Relaxed structures: Pm-3m MgAg(110) on P-4m2 Si3Ge(112) [diamond structure (110)]

3 cells of MgAg(110) on 1 of Si3Ge(112), with [1-11] along [1-10]; the film is strained by −3.7% and −3.9% in the plane and +2.4% along its normal. The learned potential PET-MAD placed the film on the substrate, for up to three pairs of terminations. DFT then relaxed up to 6 Å on each side of the interface, with the rest of the substrate held and the rest of the film rigid, and the same atoms of each slab alone.

The interface (15 Ag, 12 Ge, 4 H, 15 Mg and 36 Si atoms), relaxed in r2SCAN+rVV10:
82
Lattice="5.4703 0 0 0 7.7543 0 0 0 48" pbc="T T F"
H 3.58 1.839 6.827
H 0.528 3.796 6.813
H 3.625 5.804 6.797
H 0.485 7.722 6.84
Si 1.407 3.798 8.02
Ge 2.717 5.775 8.037
Si 2.723 1.865 8.054
Si 1.353 7.719 8.056
Si 4.115 1.853 9.941
Ge 0.006 3.818 9.949
Si 4.096 5.774 9.976
Si 5.467 7.686 9.968
Ge 2.735 1.874 11.892
Si 1.366 3.836 11.915
Si 2.737 5.747 11.897
Si 1.374 7.663 11.873
Si 4.103 1.885 13.848
Si 0 3.805 13.829
Si 4.103 5.724 13.81
Ge 0 7.682 13.829
Si 1.368 3.794 15.748
Si 2.735 1.875 15.768
Ge 2.735 5.752 15.768
Si 1.368 7.71 15.787
Si 4.103 1.865 17.687
Ge 0 3.823 17.706
Si 4.103 5.781 17.725
Si 0 7.7 17.706
Ge 2.735 1.893 19.645
Si 2.735 5.77 19.645
Si 1.368 7.69 19.625
Si 1.368 3.851 19.664
Si 4.103 1.922 21.602
Si 0 3.841 21.583
Si 4.103 5.76 21.564
Ge 0 7.718 21.583
Si 2.735 1.911 23.522
Si 1.368 3.831 23.502
Ge 2.735 5.789 23.522
Si 1.368 7.746 23.541
Si 5.458 7.728 25.447
Si 4.096 1.895 25.452
Ge 0.005 3.839 25.471
Si 4.108 5.795 25.473
Si 1.381 7.697 27.333
Ge 2.727 1.906 27.415
Si 1.362 3.867 27.441
Si 2.721 5.78 27.371
Si 4.051 5.777 29.302
Ge 0.05 7.696 29.299
Si 4.057 1.912 29.407
Si 0.032 3.862 29.391
Mg 2.021 6.706 31.093
Mg 0.376 1.609 31.49
Mg 3.663 4.064 31.459
Ag 3.077 1.462 31.765
Ag 0.967 4.217 31.778
Ag 4.737 6.698 31.835
Ag 1.184 0.201 33.747
Ag 2.855 5.44 33.764
Ag 4.748 2.838 33.913
Mg 2.013 2.824 34.026
Mg 3.887 0.248 34.099
Mg 0.149 5.417 34.105
Mg 0.192 1.537 36.383
Ag 2.928 1.537 36.383
Ag 1.104 4.122 36.383
Mg 3.839 4.122 36.383
Mg 2.016 6.707 36.383
Ag 4.751 6.707 36.383
Mg 3.84 0.244 38.681
Mg 2.016 2.829 38.681
Mg 0.193 5.413 38.681
Ag 1.103 0.244 38.813
Ag 4.75 2.829 38.813
Ag 2.926 5.414 38.813
Ag 2.927 1.536 40.951
Ag 1.104 4.121 40.951
Ag 4.751 6.706 40.951
Mg 0.191 1.534 41.294
Mg 3.838 4.119 41.294
Mg 2.014 6.704 41.294

The strained slab of Pm-3m MgAg(110) alone (15 Ag and 15 Mg atoms), relaxed in r2SCAN+rVV10:
30
Lattice="5.4703 0 0 0 7.7543 0 0 0 23.04" pbc="T T F"
Mg 0.186 1.533 6.593
Mg 3.832 4.118 6.594
Mg 2.007 6.702 6.593
Ag 2.921 1.533 6.932
Ag 1.097 4.118 6.932
Ag 4.742 6.704 6.932
Ag 1.096 0.24 9.081
Ag 4.743 2.824 9.081
Ag 2.918 5.41 9.081
Mg 3.831 0.24 9.198
Mg 2.008 2.825 9.197
Mg 0.183 5.409 9.197
Mg 0.181 1.531 11.521
Ag 2.917 1.531 11.521
Ag 1.093 4.116 11.521
Mg 3.828 4.116 11.521
Mg 2.005 6.7 11.521
Ag 4.74 6.7 11.521
Mg 3.829 0.237 13.82
Mg 2.005 2.822 13.82
Mg 0.182 5.407 13.82
Ag 1.092 0.238 13.952
Ag 4.738 2.823 13.952
Ag 2.915 5.407 13.952
Ag 2.916 1.53 16.09
Ag 1.093 4.114 16.09
Ag 4.74 6.699 16.09
Mg 0.18 1.528 16.432
Mg 3.827 4.113 16.432
Mg 2.003 6.697 16.432
